Relaxed structures from a DFT study of these cases:
- MoO2Br2 adsorbed on amorphous TiO2 with 4.1 OH per nm²
- the reaction MoO2Br2 → MoO2Br* + Br* on amorphous TiO2 with 4.1 OH per nm²
- the reaction O-H* + MoO2Br2 → O-MoO2Br* + HBr on amorphous TiO2 with 4.1 OH per nm²
- the reaction O-H* + MoO2Br2 → O-MoOBr2(OH)* on amorphous TiO2 with 4.1 OH per nm²

They can include metastable forms and reference structures, such as a clean host or a free molecule. Learned potentials proposed many of the starting structures, and made any amorphous part.

A slab (Br2H6MoO77Ti36), relaxed in r2SCAN+rVV10 with the first 47 atoms held:
122
Lattice="13 0 0 -6.5 11.2583 0 0 0 30" pbc="T T F"
O 7.145 3.862 6
O -3.152 5.491 6.403
O 4.19 3.112 6.476
O 3.922 0.177 6.751
Ti 8.773 4.061 6.781
O -2.293 8.465 6.923
O 9.6 2.466 7.042
Ti 5.65 3.967 7.07
Ti -2.344 6.75 7.476
Ti 3.905 1.723 7.724
O 5.365 5.664 7.66
Ti -2.189 10.043 7.885
O -0.652 6.258 7.987
Ti 9.406 1.253 8.396
O 8.118 4.448 8.43
O 4.618 8.38 8.356
O 4.009 11.092 8.418
O 5.609 2.754 8.466
O 7.615 0.843 8.588
O 2.293 1.978 8.579
O -0.467 9.516 8.633
O -3.709 9.711 8.83
Ti 5.281 6.845 9.042
O 4.681 0.531 9.054
O -3.212 6.684 9.059
O 7.301 7.459 9.077
O 1.489 4.777 9.332
O 6.505 10.214 9.358
Ti 4.756 9.804 9.48
Ti 6.247 1.338 9.596
Ti 8.244 5.801 9.605
Ti 0.102 5.889 9.558
Ti -5.104 9.102 9.731
O 9.808 2.031 9.946
O 3.756 6.204 9.909
Ti 1.299 1.832 10.098
Ti 0.307 9.35 10.187
O 2.165 9.78 10.227
O -0.526 1.768 10.281
O 6.402 5.481 10.282
O 0.693 7.411 10.531
Ti 2.87 4.807 10.566
O -1.097 5.112 10.661
O 4.293 3.589 10.766
O 5.373 8.192 10.752
O -0.17 11.157 10.923
O 1.778 0.325 10.963
O 6.782 2.574 11.074
Ti 10.99 1.429 11.198
O 8.898 5.033 11.151
O 1.806 3.083 11.34
O -1.357 8.971 11.33
O 4.388 10.729 11.267
Ti 5.805 4.261 11.449
O -4.42 8.745 11.428
Ti -2.457 4.942 11.832
Ti 2.674 10.144 11.955
O 10.697 3.053 12.149
O 1.967 5.524 12.103
O 8.775 0.725 12.165
Ti 1.533 7.306 12.269
Ti -2.872 8.566 12.305
O 4.688 5.604 12.361
Ti 5.085 7.516 12.368
O 3.14 8.147 12.353
O 0.947 9.345 12.431
O -2.461 6.763 12.514
Ti 2.182 0.091 12.733
Ti 7.456 1.853 12.685
Ti -0.725 10.391 12.667
O -2.681 10.548 12.781
O 6.807 6.999 12.99
O 11.942 1.201 13.079
Ti 1.879 3.398 13.216
O 6.315 3.894 13.319
O 5.49 9.017 13.436
O 6.261 0.748 13.461
O 2.206 1.649 13.582
O -5.55 10.364 13.629
O -2.226 4.753 13.78
O 0.463 6.912 13.806
Ti -1.449 3.016 13.882
O 0.27 3.682 13.941
Ti 5.454 10.833 13.924
H 0.35 5.972 14.026
O -3.757 8.21 14.035
Ti 7.328 8.377 14.007
O 3.528 10.529 14.026
O 8.369 2.618 14.136
O 3.236 4.062 14.226
Ti 4.765 4.982 14.194
O -1.006 9.232 14.151
Ti -2.966 6.435 14.401
O 4.382 6.73 14.651
O 8.479 5.638 14.941
H 7.132 0.377 15.002
Ti 7.465 4.172 15.049
Ti -0.174 8.187 15.332
O 10.787 2.421 15.368
O 1.478 8.954 15.361
O -1.686 6.846 15.532
O 7.894 0.376 15.61
O 5.857 4.696 15.677
O 6.733 8.139 15.683
Ti 2.795 10.119 15.661
O 5.817 11.152 15.665
Ti 9.063 1.922 15.824
Ti 5.033 7.568 16.158
H 6.298 10.476 16.164
O 4.034 9.031 16.448
O 8.157 3.255 16.536
O 9.843 0.41 16.863
Br 0.891 6.141 16.917
H 10.808 0.433 16.959
O -0.767 8.658 17.092
H -1.519 9.259 17.172
O -2.081 5.002 17.642
H 5.377 5.684 17.649
O 5.013 6.579 17.647
Mo -1.514 6.579 17.815
Br -3.667 7.816 17.847
O -1.036 6.714 19.415

A slab (Br2H6MoO77Ti36), relaxed in r2SCAN+rVV10 with the first 47 atoms held:
122
Lattice="13 0 0 -6.5 11.2583 0 0 0 30" pbc="T T F"
O 7.145 3.862 6
O -3.152 5.491 6.403
O 4.19 3.112 6.476
O 3.922 0.177 6.751
Ti 8.773 4.061 6.781
O -2.293 8.465 6.923
O 9.6 2.466 7.042
Ti 5.65 3.967 7.07
Ti -2.344 6.75 7.476
Ti 3.905 1.723 7.724
O 5.365 5.664 7.66
Ti -2.189 10.043 7.885
O -0.652 6.258 7.987
Ti 9.406 1.253 8.396
O 8.118 4.448 8.43
O 4.618 8.38 8.356
O 4.009 11.092 8.418
O 5.609 2.754 8.466
O 7.615 0.843 8.588
O 2.293 1.978 8.579
O -0.467 9.516 8.633
O -3.709 9.711 8.83
Ti 5.281 6.845 9.042
O 4.681 0.531 9.054
O -3.212 6.684 9.059
O 7.301 7.459 9.077
O 1.489 4.777 9.332
O 6.505 10.214 9.358
Ti 4.756 9.804 9.48
Ti 6.247 1.338 9.596
Ti 8.244 5.801 9.605
Ti 0.102 5.889 9.558
Ti -5.104 9.102 9.731
O 9.808 2.031 9.946
O 3.756 6.204 9.909
Ti 1.299 1.832 10.098
Ti 0.307 9.35 10.187
O 2.165 9.78 10.227
O -0.526 1.768 10.281
O 6.402 5.481 10.282
O 0.693 7.411 10.531
Ti 2.87 4.807 10.566
O -1.097 5.112 10.661
O 4.293 3.589 10.766
O 5.373 8.192 10.752
O -0.17 11.157 10.923
O 1.778 0.325 10.963
O 6.78 2.573 11.116
Ti 10.989 1.425 11.202
O 8.894 5.042 11.157
O 1.807 3.082 11.345
O -1.397 8.981 11.253
O 4.378 10.731 11.263
Ti 5.803 4.255 11.439
O -4.403 8.76 11.44
Ti -2.455 4.954 11.833
Ti 2.671 10.11 11.957
O 10.691 3.054 12.15
O 1.957 5.525 12.091
O 8.786 0.715 12.196
O 4.653 5.592 12.301
Ti 1.505 7.302 12.29
O 3.121 8.158 12.324
Ti -2.826 8.579 12.32
Ti 5.056 7.523 12.36
O 0.92 9.343 12.392
O -2.438 6.768 12.515
Ti -0.747 10.399 12.643
Ti 2.152 0.082 12.737
Ti 7.468 1.813 12.702
O -2.696 10.603 12.732
O 6.792 6.98 12.963
O 11.908 1.188 13.116
Ti 1.848 3.38 13.219
O 6.211 3.929 13.404
O 5.492 9.017 13.406
O 6.254 0.719 13.482
O 2.159 1.644 13.597
O -5.555 10.344 13.652
O -2.208 4.761 13.774
O 0.488 6.881 13.83
Ti -1.476 3 13.884
O -1.172 9.102 13.944
O 0.244 3.671 13.957
H 0.306 5.941 13.993
Ti 7.333 8.362 13.955
Ti 5.395 10.807 13.966
O 8.298 2.682 14.135
Ti 4.709 4.995 14.104
O -3.79 8.162 14.052
O 3.522 10.506 14.069
O 3.216 4.042 14.235
Ti -2.907 6.437 14.419
O 4.279 6.793 14.434
H 7.059 0.354 15.029
O 8.539 5.575 15
Ti 7.385 4.258 15.094
O 1.416 8.995 15.096
Ti -0.327 8.239 15.311
O 10.696 2.484 15.374
O -1.642 6.859 15.538
O 7.853 0.366 15.594
O 6.707 8.021 15.646
O 5.81 5.167 15.661
Ti 2.672 10.041 15.696
O 5.769 11.081 15.718
Ti 8.979 1.93 15.81
Ti 5.092 7.278 15.973
O 4.006 8.73 16.279
H 6.187 10.402 16.267
O 7.988 3.245 16.531
O 9.846 0.456 16.786
H 10.818 0.492 16.787
O -0.689 9.198 16.779
Br 1.594 6.479 16.978
H -0.042 9.526 17.417
O 2.023 9.502 17.726
O 4.551 6.73 17.787
H 4.355 5.803 17.969
Mo 3.066 8.218 18.286
Br 4.986 9.503 19.155
O 2.458 7.705 19.754

A slab (Br2H6MoO77Ti36), relaxed in r2SCAN+rVV10 with the first 47 atoms held:
122
Lattice="13 0 0 -6.5 11.2583 0 0 0 30" pbc="T T F"
O 7.145 3.862 6
O -3.152 5.491 6.403
O 4.19 3.112 6.476
O 3.922 0.177 6.751
Ti 8.773 4.061 6.781
O -2.293 8.465 6.923
O 9.6 2.466 7.042
Ti 5.65 3.967 7.07
Ti -2.344 6.75 7.476
Ti 3.905 1.723 7.724
O 5.365 5.664 7.66
Ti -2.189 10.043 7.885
O -0.652 6.258 7.987
Ti 9.406 1.253 8.396
O 8.118 4.448 8.43
O 4.618 8.38 8.356
O 4.009 11.092 8.418
O 5.609 2.754 8.466
O 7.615 0.843 8.588
O 2.293 1.978 8.579
O -0.467 9.516 8.633
O -3.709 9.711 8.83
Ti 5.281 6.845 9.042
O 4.681 0.531 9.054
O -3.212 6.684 9.059
O 7.301 7.459 9.077
O 1.489 4.777 9.332
O 6.505 10.214 9.358
Ti 4.756 9.804 9.48
Ti 6.247 1.338 9.596
Ti 8.244 5.801 9.605
Ti 0.102 5.889 9.558
Ti -5.104 9.102 9.731
O 9.808 2.031 9.946
O 3.756 6.204 9.909
Ti 1.299 1.832 10.098
Ti 0.307 9.35 10.187
O 2.165 9.78 10.227
O -0.526 1.768 10.281
O 6.402 5.481 10.282
O 0.693 7.411 10.531
Ti 2.87 4.807 10.566
O -1.097 5.112 10.661
O 4.293 3.589 10.766
O 5.373 8.192 10.752
O -0.17 11.157 10.923
O 1.778 0.325 10.963
O 6.779 2.568 11.082
Ti 10.989 1.434 11.2
O 8.899 5.035 11.152
O 1.809 3.083 11.339
O -1.367 8.976 11.295
O 4.389 10.73 11.273
Ti 5.805 4.258 11.447
O -4.393 8.767 11.427
Ti -2.457 4.952 11.835
Ti 2.672 10.145 11.949
O 10.701 3.063 12.147
O 1.97 5.525 12.1
O 8.777 0.73 12.162
Ti 1.532 7.303 12.261
O 3.136 8.147 12.348
Ti -2.844 8.581 12.322
O 4.687 5.597 12.362
Ti 5.075 7.512 12.363
O 0.949 9.342 12.433
O -2.467 6.768 12.523
Ti 2.169 0.078 12.73
Ti 7.452 1.842 12.692
Ti -0.725 10.38 12.667
O -2.68 10.579 12.768
O 6.796 7.006 12.986
O 11.921 1.2 13.088
Ti 1.871 3.381 13.213
O 6.309 3.885 13.321
O 5.457 9.011 13.442
O 6.281 0.719 13.484
O 2.174 1.635 13.585
O -5.578 10.355 13.624
O -2.247 4.759 13.791
O 0.473 6.903 13.804
Ti -1.455 3.028 13.884
O 0.261 3.689 13.931
Ti 5.437 10.827 13.919
O -3.789 8.205 14.043
Ti 7.305 8.377 14.016
O -1.094 9.112 14.025
O 3.495 10.53 14.037
O 8.365 2.613 14.146
H 0.446 5.969 14.074
O 3.233 4.041 14.217
Ti 4.754 4.97 14.193
Ti -3 6.444 14.4
O 4.36 6.715 14.653
O 8.441 5.649 14.905
Ti 7.449 4.17 15.045
H 7.115 0.415 15.057
Ti -0.214 8.161 15.302
O 10.796 2.431 15.378
O 1.34 9.065 15.425
O -1.743 6.848 15.581
O 7.876 0.423 15.665
O 5.842 4.678 15.679
O 6.685 8.149 15.69
Ti 2.762 10.152 15.67
O 5.793 11.126 15.668
Ti 9.071 1.95 15.836
Ti 4.989 7.569 16.156
H 6.303 10.459 16.15
O 3.942 9.007 16.446
O 8.176 3.293 16.541
Br 0.891 6.135 16.812
O 9.857 0.416 16.857
H 10.827 0.425 16.92
O -0.878 8.637 17.041
H 5.372 5.687 17.641
O 4.993 6.575 17.64
H -0.298 9.08 17.669
O -1.924 4.931 17.753
Mo -1.583 6.581 17.779
Br -3.842 7.531 17.879
O -0.968 6.911 19.308

A slab (Br2H6MoO77Ti36), relaxed in r2SCAN+rVV10 with the first 47 atoms held:
122
Lattice="13 0 0 -6.5 11.2583 0 0 0 30" pbc="T T F"
O 7.145 3.862 6
O -3.152 5.491 6.403
O 4.19 3.112 6.476
O 3.922 0.177 6.751
Ti 8.773 4.061 6.781
O -2.293 8.465 6.923
O 9.6 2.466 7.042
Ti 5.65 3.967 7.07
Ti -2.344 6.75 7.476
Ti 3.905 1.723 7.724
O 5.365 5.664 7.66
Ti -2.189 10.043 7.885
O -0.652 6.258 7.987
Ti 9.406 1.253 8.396
O 8.118 4.448 8.43
O 4.618 8.38 8.356
O 4.009 11.092 8.418
O 5.609 2.754 8.466
O 7.615 0.843 8.588
O 2.293 1.978 8.579
O -0.467 9.516 8.633
O -3.709 9.711 8.83
Ti 5.281 6.845 9.042
O 4.681 0.531 9.054
O -3.212 6.684 9.059
O 7.301 7.459 9.077
O 1.489 4.777 9.332
O 6.505 10.214 9.358
Ti 4.756 9.804 9.48
Ti 6.247 1.338 9.596
Ti 8.244 5.801 9.605
Ti 0.102 5.889 9.558
Ti -5.104 9.102 9.731
O 9.808 2.031 9.946
O 3.756 6.204 9.909
Ti 1.299 1.832 10.098
Ti 0.307 9.35 10.187
O 2.165 9.78 10.227
O -0.526 1.768 10.281
O 6.402 5.481 10.282
O 0.693 7.411 10.531
Ti 2.87 4.807 10.566
O -1.097 5.112 10.661
O 4.293 3.589 10.766
O 5.373 8.192 10.752
O -0.17 11.157 10.923
O 1.778 0.325 10.963
O 6.78 2.562 11.068
Ti 10.989 1.422 11.205
O 8.896 5.03 11.151
O -1.403 8.988 11.225
O 1.812 3.081 11.346
O 4.375 10.719 11.284
Ti 5.812 4.256 11.441
O -4.393 8.788 11.437
Ti -2.456 4.95 11.831
Ti 2.652 10.125 11.958
O 10.693 3.06 12.147
O 1.983 5.53 12.095
O 8.772 0.72 12.155
Ti 1.517 7.295 12.285
Ti -2.82 8.583 12.314
O 4.716 5.593 12.375
Ti 5.086 7.517 12.373
O 3.12 8.151 12.373
O 0.912 9.353 12.407
O -2.471 6.767 12.51
Ti -0.763 10.452 12.589
Ti 2.134 0.072 12.737
Ti 7.463 1.846 12.68
O -2.685 10.631 12.725
O 6.811 7.038 12.968
O 11.882 1.181 13.096
Ti 1.892 3.371 13.218
O 6.365 3.875 13.307
O 6.292 0.72 13.475
O 5.426 9.009 13.483
O 2.148 1.63 13.602
O -5.578 10.348 13.653
O -2.181 4.772 13.779
O 0.448 6.836 13.8
O -1.206 9.065 13.848
Ti -1.433 3 13.866
O 0.277 3.689 13.934
H 0.215 5.898 13.906
Ti 7.333 8.405 14.01
Ti 5.282 10.805 13.983
O -3.773 8.186 14.062
O 8.379 2.547 14.153
O 3.282 4.011 14.207
Ti 4.809 4.934 14.193
O 3.432 10.573 14.181
Ti -2.923 6.446 14.419
O 4.414 6.671 14.674
O 8.54 5.614 14.969
H 7.015 0.451 15.072
Ti 7.522 4.143 15.058
Ti -0.361 8.243 15.167
O 1.398 8.797 15.238
O 10.801 2.461 15.377
O -1.632 6.907 15.559
O 5.917 4.663 15.677
O 6.765 8.113 15.695
O 5.794 11.165 15.695
O 7.695 0.368 15.772
Ti 9.108 1.877 15.82
Ti 2.636 9.949 15.872
H 6.487 10.647 16.124
Ti 5.079 7.514 16.157
O 8.259 3.247 16.535
O 3.987 8.922 16.452
Br 4.848 1.106 16.622
O -0.83 9.411 16.616
H 10.881 0.37 16.717
H -1.786 9.536 16.684
O 9.905 0.403 16.791
H 5.415 5.604 17.601
O 5.074 6.508 17.637
O 1.552 9.971 17.619
Mo 0.211 11.092 17.786
O 7.428 1.189 18.454
Br -1.051 10.307 19.679

A slab (Br2H6MoO77Ti36), relaxed in r2SCAN+rVV10 with the first 47 atoms held:
122
Lattice="13 0 0 -6.5 11.2583 0 0 0 30" pbc="T T F"
O 7.145 3.862 6
O -3.152 5.491 6.403
O 4.19 3.112 6.476
O 3.922 0.177 6.751
Ti 8.773 4.061 6.781
O -2.293 8.465 6.923
O 9.6 2.466 7.042
Ti 5.65 3.967 7.07
Ti -2.344 6.75 7.476
Ti 3.905 1.723 7.724
O 5.365 5.664 7.66
Ti -2.189 10.043 7.885
O -0.652 6.258 7.987
Ti 9.406 1.253 8.396
O 8.118 4.448 8.43
O 4.618 8.38 8.356
O 4.009 11.092 8.418
O 5.609 2.754 8.466
O 7.615 0.843 8.588
O 2.293 1.978 8.579
O -0.467 9.516 8.633
O -3.709 9.711 8.83
Ti 5.281 6.845 9.042
O 4.681 0.531 9.054
O -3.212 6.684 9.059
O 7.301 7.459 9.077
O 1.489 4.777 9.332
O 6.505 10.214 9.358
Ti 4.756 9.804 9.48
Ti 6.247 1.338 9.596
Ti 8.244 5.801 9.605
Ti 0.102 5.889 9.558
Ti -5.104 9.102 9.731
O 9.808 2.031 9.946
O 3.756 6.204 9.909
Ti 1.299 1.832 10.098
Ti 0.307 9.35 10.187
O 2.165 9.78 10.227
O -0.526 1.768 10.281
O 6.402 5.481 10.282
O 0.693 7.411 10.531
Ti 2.87 4.807 10.566
O -1.097 5.112 10.661
O 4.293 3.589 10.766
O 5.373 8.192 10.752
O -0.17 11.157 10.923
O 1.778 0.325 10.963
O 6.783 2.567 11.074
Ti 10.991 1.429 11.202
O 8.889 5.034 11.153
O 1.809 3.083 11.342
O -1.379 8.988 11.28
O 4.378 10.724 11.282
Ti 5.808 4.258 11.443
O -4.398 8.772 11.429
Ti -2.463 4.955 11.828
Ti 2.662 10.139 11.961
O 10.7 3.066 12.133
O 1.972 5.528 12.095
O 8.765 0.719 12.167
Ti 1.528 7.302 12.267
Ti -2.846 8.584 12.32
O 4.697 5.595 12.363
Ti 5.088 7.51 12.369
O 3.126 8.141 12.357
O 0.927 9.34 12.423
O -2.468 6.774 12.505
Ti -0.743 10.418 12.63
Ti 2.152 0.085 12.736
Ti 7.455 1.854 12.689
O -2.683 10.598 12.76
O 6.809 7.024 12.976
O 11.9 1.198 13.091
Ti 1.874 3.387 13.214
O 6.328 3.887 13.311
O 6.257 0.743 13.466
O 5.445 9.013 13.454
O 2.148 1.644 13.6
O -5.578 10.36 13.622
O -2.239 4.765 13.775
O 0.459 6.816 13.808
Ti -1.444 3.02 13.863
O 0.264 3.734 13.927
H 0.303 5.863 13.943
O -3.784 8.208 14.04
Ti 7.319 8.409 14
O -1.126 9.115 13.999
Ti 5.339 10.819 13.954
O 8.39 2.625 14.118
O 3.475 10.539 14.124
O 3.243 4.04 14.213
Ti 4.779 4.949 14.191
Ti -2.986 6.44 14.399
O 4.415 6.699 14.65
H 7.088 0.412 15.031
O 8.465 5.645 14.988
Ti 7.483 4.156 15.056
Ti -0.283 8.098 15.191
O 1.369 8.925 15.278
O 10.809 2.469 15.366
O -1.74 6.898 15.541
O 7.862 0.409 15.621
O 5.854 4.623 15.681
O 6.743 8.175 15.69
O 5.816 11.152 15.678
Ti 9.088 1.903 15.802
Ti 2.654 10.075 15.803
Ti 5.046 7.572 16.136
H 6.373 10.506 16.134
O 3.967 8.972 16.442
O 8.197 3.244 16.532
H 10.899 0.429 16.739
O 9.925 0.453 16.804
O -0.603 8.774 17.025
Br 1.019 6.264 17.175
H -1.436 8.437 17.379
H 5.416 5.621 17.47
O 5.091 6.526 17.589
O 1.691 9.916 17.785
Mo 0.983 8.487 18.429
O -0.127 8.852 19.628
Br 2.795 7.645 19.78

A slab (BrH5MoO77Ti36), relaxed in r2SCAN+rVV10 with the first 47 atoms held:
120
Lattice="13 0 0 -6.5 11.2583 0 0 0 30" pbc="T T F"
O 7.145 3.862 6
O -3.152 5.491 6.403
O 4.19 3.112 6.476
O 3.922 0.177 6.751
Ti 8.773 4.061 6.781
O -2.293 8.465 6.923
O 9.6 2.466 7.042
Ti 5.65 3.967 7.07
Ti -2.344 6.75 7.476
Ti 3.905 1.723 7.724
O 5.365 5.664 7.66
Ti -2.189 10.043 7.885
O -0.652 6.258 7.987
Ti 9.406 1.253 8.396
O 8.118 4.448 8.43
O 4.618 8.38 8.356
O 4.009 11.092 8.418
O 5.609 2.754 8.466
O 7.615 0.843 8.588
O 2.293 1.978 8.579
O -0.467 9.516 8.633
O -3.709 9.711 8.83
Ti 5.281 6.845 9.042
O 4.681 0.531 9.054
O -3.212 6.684 9.059
O 7.301 7.459 9.077
O 1.489 4.777 9.332
O 6.505 10.214 9.358
Ti 4.756 9.804 9.48
Ti 6.247 1.338 9.596
Ti 8.244 5.801 9.605
Ti 0.102 5.889 9.558
Ti -5.104 9.102 9.731
O 9.808 2.031 9.946
O 3.756 6.204 9.909
Ti 1.299 1.832 10.098
Ti 0.307 9.35 10.187
O 2.165 9.78 10.227
O -0.526 1.768 10.281
O 6.402 5.481 10.282
O 0.693 7.411 10.531
Ti 2.87 4.807 10.566
O -1.097 5.112 10.661
O 4.293 3.589 10.766
O 5.373 8.192 10.752
O -0.17 11.157 10.923
O 1.778 0.325 10.963
O 6.784 2.576 11.083
Ti 10.99 1.425 11.196
O 8.907 5.041 11.155
O 1.797 3.084 11.33
O -1.362 8.972 11.316
O 4.391 10.73 11.263
Ti 5.801 4.262 11.448
O -4.416 8.751 11.431
Ti -2.447 4.948 11.834
Ti 2.674 10.12 11.95
O 10.702 3.066 12.149
O 1.989 5.478 12.107
O 8.793 0.725 12.17
Ti 1.527 7.271 12.303
Ti -2.862 8.595 12.302
O 4.692 5.617 12.366
Ti 5.074 7.529 12.369
O 3.14 8.153 12.374
O 0.95 9.376 12.425
O -2.465 6.774 12.52
Ti 2.185 0.121 12.735
Ti 7.474 1.837 12.677
Ti -0.72 10.396 12.674
O -2.682 10.566 12.768
O 6.803 7.022 12.999
O 11.924 1.197 13.076
Ti 1.872 3.455 13.204
O 6.304 3.916 13.329
O 5.487 9.036 13.44
O 6.281 0.741 13.475
O 2.255 1.693 13.539
O -5.552 10.393 13.647
O -2.225 4.773 13.804
O 0.603 6.962 13.823
Ti -1.454 3.017 13.88
Ti 5.454 10.846 13.933
O 0.271 3.596 13.969
O -3.763 8.213 14.04
Ti 7.321 8.403 14.006
O 8.362 2.635 14.133
O -1.049 9.194 14.108
O 3.517 10.532 14.054
O 3.233 4.087 14.249
Ti 4.759 4.997 14.194
Ti -2.991 6.448 14.37
O 4.386 6.751 14.66
O 8.474 5.679 14.914
H 7.128 0.41 15.022
Ti 7.453 4.192 15.031
Ti -0.06 8.051 15.096
O 10.782 2.394 15.356
O 1.394 9.051 15.492
O 7.887 0.424 15.634
O -1.733 6.925 15.606
O 5.863 4.712 15.684
O 6.737 8.166 15.695
Ti 2.791 10.165 15.687
O 5.801 11.158 15.686
Ti 9.058 1.955 15.823
Ti 5.033 7.598 16.153
H 6.315 10.492 16.165
O 8.168 3.31 16.525
O 3.992 9.031 16.472
O 9.847 0.437 16.878
H 10.817 0.458 16.931
O -0.027 7.519 17.052
O -1.824 4.679 17.218
H 5.365 5.689 17.577
Mo -1.656 6.321 17.567
O 4.983 6.577 17.627
H 0.67 7.728 17.681
O -3.171 6.923 17.984
Br -0.508 6.256 19.733
